Relaxed crystal structures

CH3O2N3S (P-1), relaxed in r2SCAN+D4:
{"group": "P-1", "cell": {"a": 5.611, "b": 5.945, "c": 7.458, "alpha": 72.63, "beta": 71.37, "gamma": 89.28}, "sites": [["C", "2i", 0.2218, 0.1696, 0.1269], ["H", "2i", 0.0844, 0.1825, 0.0499], ["H", "2i", 0.2088, -0.007, 0.2299], ["H", "2i", 0.4117, 0.2252, 0.0213], ["O", "2i", 0.083, 0.7182, 0.5693], ["O", "2i", 0.166, 0.6056, 0.1295], ["N", "2i", 0.3462, 0.124, 0.6705], ["N", "2i", 0.3596, 0.2383, 0.5165], ["N", "2i", 0.3946, 0.3723, 0.3466], ["S", "2i", 0.1436, 0.3704, 0.2629]]}

CON2S2 (P21/m), relaxed in r2SCAN+D4:
{"group": "P2_1/m", "cell": {"a": 5.608, "b": 5.999, "c": 5.916, "beta": 105.42}, "sites": [["C", "2e", 1.0504, 0.25, 1.1053], ["S", "2e", 0.3897, 0.25, 1.1548], ["N", "2e", 0.9943, 0.25, 0.317], ["N", "2e", 0.4632, 0.25, 0.4386], ["S", "2e", 0.2268, 0.25, 0.5366], ["O", "2e", 0.9084, 0.25, 0.9111]]}

CHONS (P-1), relaxed in r2SCAN+D4:
{"group": "P-1", "cell": {"a": 5.847, "b": 7.378, "c": 6.576, "alpha": 88.01, "beta": 113.29, "gamma": 82.84}, "sites": [["S", "2i", 0.1034, 0.1728, 0.2735], ["S", "2i", -0.2525, 0.1197, 0.1909], ["N", "2i", 0.0338, 0.3878, 0.283], ["N", "2i", -0.3692, 0.3242, 0.196], ["C", "2i", -0.2058, 0.445, 0.2426], ["H", "2i", -0.2701, 0.5887, 0.2484], ["O", "2i", 0.4569, -0.1721, 0.2561], ["O", "2i", 0.0819, -0.1772, 0.2734], ["C", "2i", 0.3007, -0.2483, 0.3018], ["H", "2i", 0.3588, -0.3934, 0.3723]]}

C3H5N3S2 (P1), relaxed in r2SCAN+D4:
{"group": "P1", "cell": {"a": 5.684, "b": 6.961, "c": 5.979, "alpha": 72.75, "beta": 125.05, "gamma": 109.08}, "sites": [["S", "1a", 0, 0, 0], ["S", "1a", -0.3657, 0.2404, -0.3181], ["C", "1a", -0.0662, 0.0065, 0.237], ["N", "1a", -0.1159, 0.0042, 0.4011], ["C", "1a", -0.145, 0.3981, -0.4175], ["N", "1a", 0.0092, 0.515, -0.4878], ["N", "1a", 0.274, -0.1846, 0.2563], ["C", "1a", 0.269, -0.3046, 0.0877], ["H", "1a", 0.4775, -0.0957, 0.3644], ["H", "1a", 0.2019, -0.2842, 0.3836], ["H", "1a", 0.457, -0.3789, 0.2128], ["H", "1a", 0.2771, -0.2042, -0.0872], ["H", "1a", 0.0665, -0.4191, 0.0132]]}

C5H9N3S2 (P1), relaxed in r2SCAN+D4:
{"group": "P1", "cell": {"a": 6.388, "b": 6.118, "c": 6.686, "alpha": 116.07, "beta": 104.91, "gamma": 67.45}, "sites": [["S", "1a", 0, 0, 0], ["S", "1a", 0.3026, -0.2931, -0.2716], ["C", "1a", 0.0085, 0.2509, -0.0339], ["N", "1a", 0.0103, 0.4305, -0.0523], ["C", "1a", 0.3412, -0.114, -0.3754], ["N", "1a", 0.3732, 0.0082, -0.452], ["N", "1a", -0.2311, 0.2326, 0.2297], ["C", "1a", -0.2608, 0.0463, 0.2957], ["C", "1a", -0.1324, 0.4168, 0.4217], ["C", "1a", -0.4464, 0.3603, 0.1234], ["H", "1a", -0.3834, 0.1465, 0.419], ["H", "1a", -0.246, 0.5183, 0.5533], ["H", "1a", -0.5742, 0.4593, 0.2414], ["H", "1a", -0.0965, -0.0491, 0.3668], ["H", "1a", -0.3246, -0.093, 0.1482], ["H", "1a", 0.0334, 0.3137, 0.4831], ["H", "1a", -0.5026, 0.2186, -0.0269], ["H", "1a", -0.1158, 0.553, 0.3685], ["H", "1a", -0.4198, 0.4989, 0.0802]]}

C7H5N3S2 (P1), relaxed in r2SCAN+D4:
{"group": "P1", "cell": {"a": 3.983, "b": 5.946, "c": 10.906, "alpha": 105.36, "beta": 69.4, "gamma": 108.45}, "sites": [["S", "1a", 0, 0, 0], ["S", "1a", 0.0327, 0.018, -0.2087], ["C", "1a", 0.3101, 0.2673, 0.0103], ["N", "1a", 0.5206, 0.4527, 0.0223], ["C", "1a", 0.1592, -0.2356, -0.2888], ["N", "1a", 0.2481, -0.4101, -0.3516], ["N", "1a", -0.0244, 0.0325, 0.2124], ["C", "1a", 0.0439, -0.1425, 0.2481], ["C", "1a", -0.1487, 0.2101, 0.3035], ["C", "1a", -0.006, -0.1418, 0.3806], ["C", "1a", -0.2036, 0.2236, 0.4375], ["C", "1a", -0.1282, 0.0448, 0.4761], ["H", "1a", 0.1454, -0.2799, 0.1681], ["H", "1a", -0.2074, 0.3415, 0.2665], ["H", "1a", 0.0579, -0.2821, 0.408], ["H", "1a", -0.3095, 0.3674, 0.5101], ["H", "1a", -0.1645, 0.0525, 0.58]]}

C7H5N3S2 (P1), relaxed in PBE+D3:
{"group": "P1", "cell": {"a": 4.057, "b": 5.856, "c": 10.895, "alpha": 104.54, "beta": 70.35, "gamma": 107.09}, "sites": [["S", "1a", 0, 0, 0], ["S", "1a", 0.0256, 0.0178, -0.2087], ["C", "1a", 0.3021, 0.2684, 0.009], ["N", "1a", 0.506, 0.4558, 0.0202], ["C", "1a", 0.1581, -0.2378, -0.2884], ["N", "1a", 0.2498, -0.4143, -0.3514], ["N", "1a", -0.0235, 0.0337, 0.2134], ["C", "1a", 0.0572, -0.1395, 0.2508], ["C", "1a", -0.1622, 0.2089, 0.3035], ["C", "1a", 0.0042, -0.1398, 0.3839], ["C", "1a", -0.2211, 0.2212, 0.438], ["C", "1a", -0.1348, 0.0437, 0.4784], ["H", "1a", 0.1712, -0.2751, 0.1717], ["H", "1a", -0.229, 0.3395, 0.2652], ["H", "1a", 0.077, -0.2792, 0.4127], ["H", "1a", -0.3396, 0.363, 0.5098], ["H", "1a", -0.1757, 0.05, 0.583]]}

C7H5N3S2 (P1), relaxed in r2SCAN:
{"group": "P1", "cell": {"a": 4.551, "b": 6.679, "c": 11.291, "alpha": 120.07, "beta": 62.03, "gamma": 110.59}, "sites": [["S", "1a", 0, 0, 0], ["S", "1a", 0.0295, -0.0032, -0.2108], ["C", "1a", 0.2994, 0.2372, 0.0198], ["N", "1a", 0.505, 0.4015, 0.0361], ["C", "1a", 0.2637, -0.2146, -0.3343], ["N", "1a", 0.4272, -0.3618, -0.4245], ["N", "1a", -0.0076, 0.0305, 0.2013], ["C", "1a", 0.1041, -0.137, 0.1937], ["C", "1a", -0.1427, 0.2011, 0.3299], ["C", "1a", 0.0895, -0.136, 0.3193], ["C", "1a", -0.1655, 0.2125, 0.4597], ["C", "1a", -0.0456, 0.0421, 0.4539], ["H", "1a", 0.205, -0.2716, 0.0859], ["H", "1a", -0.2341, 0.3293, 0.3287], ["H", "1a", 0.1854, -0.2722, 0.31], ["H", "1a", -0.2749, 0.3537, 0.5616], ["H", "1a", -0.0584, 0.0473, 0.5536]]}

C3H2N2S (P1), relaxed in r2SCAN+D4:
{"group": "P1", "cell": {"a": 3.998, "b": 6.993, "c": 10.189, "alpha": 115.43, "beta": 65.79, "gamma": 102.68}, "sites": [["S", "1a", 0, 0, 0], ["S", "1a", 0.0254, 0.005, -0.2158], ["C", "1a", 0.2599, 0.224, 0.0444], ["N", "1a", 0.4412, 0.3796, 0.074], ["C", "1a", 0.254, -0.2161, -0.3362], ["N", "1a", 0.4054, -0.3714, -0.4223], ["N", "1a", 0.0172, 0.0281, 0.2636], ["C", "1a", 0.1061, -0.1543, 0.2494], ["C", "1a", -0.0444, 0.1896, 0.4003], ["C", "1a", 0.1373, -0.1751, 0.3734], ["C", "1a", -0.018, 0.1673, 0.5249], ["N", "1a", 0.0745, -0.0139, 0.5105], ["H", "1a", 0.1542, -0.2861, 0.1382], ["H", "1a", -0.1186, 0.3378, 0.4123], ["H", "1a", 0.215, -0.3222, 0.3615], ["H", "1a", -0.0692, 0.2981, 0.6368]]}

C7H5N3S2 (P1), relaxed in r2SCAN+D4:
{"group": "P1", "cell": {"a": 4.137, "b": 6.756, "c": 10.958, "alpha": 118.72, "beta": 64.83, "gamma": 107.94}, "sites": [["S", "1a", 0, 0, 0], ["S", "1a", 0.0392, 0.0099, -0.2164], ["C", "1a", 0.2934, 0.2398, 0.0294], ["N", "1a", 0.4957, 0.4058, 0.0519], ["C", "1a", 0.2479, -0.2174, -0.3385], ["N", "1a", 0.3953, -0.3749, -0.4288], ["N", "1a", -0.0169, 0.0249, 0.202], ["C", "1a", 0.0829, -0.1481, 0.1987], ["C", "1a", -0.1529, 0.1964, 0.329], ["C", "1a", 0.0558, -0.1518, 0.3278], ["C", "1a", -0.1869, 0.2031, 0.4619], ["C", "1a", -0.0784, 0.0273, 0.4609], ["H", "1a", 0.1841, -0.2827, 0.0916], ["H", "1a", -0.2368, 0.3281, 0.3236], ["H", "1a", 0.1432, -0.2916, 0.3227], ["H", "1a", -0.2963, 0.3448, 0.5625], ["H", "1a", -0.0996, 0.0291, 0.5632]]}
